Relaxed structures: P6/mmm YbSi2(11-20) on Fm-3m SrF2(111)

1 cell of YbSi2(11-20) on 2 of SrF2(111), with [0001] along [10-1]; the film is strained by +2.2% and −2.6% in the plane and −0.6% along its normal. The learned potential PET-MAD placed the film on the substrate, for up to three pairs of terminations. DFT then relaxed up to 6 Å on each side of the interface, with the rest of the substrate held and the rest of the film rigid, and the same atoms of each slab alone.

The interface (24 F, 12 Si, 12 Sr and 6 Yb atoms), relaxed in r2SCAN+rVV10:
54
Lattice="4.0827 0 0 0 7.0715 0 0 0 44.8" pbc="T T F"
F 0.004 0.002 6.919
F 2.046 3.538 6.919
Sr 2.043 1.178 7.735
Sr 0.002 4.714 7.735
F 0.004 2.357 8.574
F 2.045 5.893 8.574
F 2.043 1.18 10.212
F 0.001 4.716 10.212
Sr 4.081 2.357 11.051
Sr 2.039 5.893 11.051
F 0 0 11.888
F 2.041 3.536 11.888
F 0 2.357 13.555
F 2.041 5.893 13.555
Sr 0 0 14.388
Sr 2.041 3.536 14.388
F 2.041 1.179 15.221
F 0 4.714 15.221
F 0 0 16.888
F 2.041 3.536 16.888
Sr 2.041 1.179 17.721
Sr 0 4.714 17.721
F 0 2.357 18.555
F 2.041 5.893 18.555
F 2.041 1.179 20.222
F 0 4.714 20.222
Sr 4.082 2.361 21.051
Sr 2.041 5.892 21.059
F 4.082 0.005 21.925
F 2.041 3.535 21.863
F 4.081 2.478 23.533
F 2.04 5.809 23.562
Sr 4.082 0.022 24.393
Sr 2.04 3.513 24.366
F 2.04 1.177 24.819
F 4.079 4.73 25.436
Si 2.034 7.054 27.634
Si 2.035 2.415 27.655
Yb 4.076 4.73 27.665
Yb 4.075 1.203 29.637
Si 2.034 3.557 29.666
Si 2.035 5.93 29.659
Si 2.033 0.042 31.664
Si 2.033 2.368 31.665
Yb 4.075 4.744 31.698
Yb 4.074 1.21 33.623
Si 2.037 3.558 33.63
Si 2.031 5.927 33.633
Si 2.028 0.024 35.668
Si 2.034 2.402 35.672
Yb 4.074 4.748 35.661
Yb 4.075 1.215 37.727
Si 2.03 3.564 37.709
Si 2.033 5.94 37.704

The strained slab of P6/mmm YbSi2(11-20) alone (12 Si and 6 Yb atoms), relaxed in r2SCAN+rVV10:
18
Lattice="4.0827 0 0 0 7.0715 0 0 0 24" pbc="T T F"
Si 2.027 0.018 6.988
Si 2.027 2.452 6.987
Yb 4.069 4.77 7.124
Yb 4.069 1.234 9.013
Si 2.028 3.576 9.025
Si 2.027 5.963 9.024
Si 2.028 0.066 11.033
Si 2.026 2.396 11.03
Yb 4.069 4.768 11.066
Yb 4.068 1.233 12.991
Si 2.031 3.581 12.998
Si 2.026 5.95 13.001
Si 2.022 0.047 15.036
Si 2.028 2.425 15.04
Yb 4.068 4.771 15.029
Yb 4.07 1.238 17.095
Si 2.025 3.587 17.077
Si 2.027 5.963 17.072
